Relaxed crystal structures

Gd2Si (I4/mcm), relaxed in r2SCAN:
{"group": "I4/mcm", "cell": {"a": 7.17, "c": 6.053}, "sites": [["Gd", "8h", 0.1664, 0.6664, 0], ["Si", "4a", 0, 0, 0.25]]}
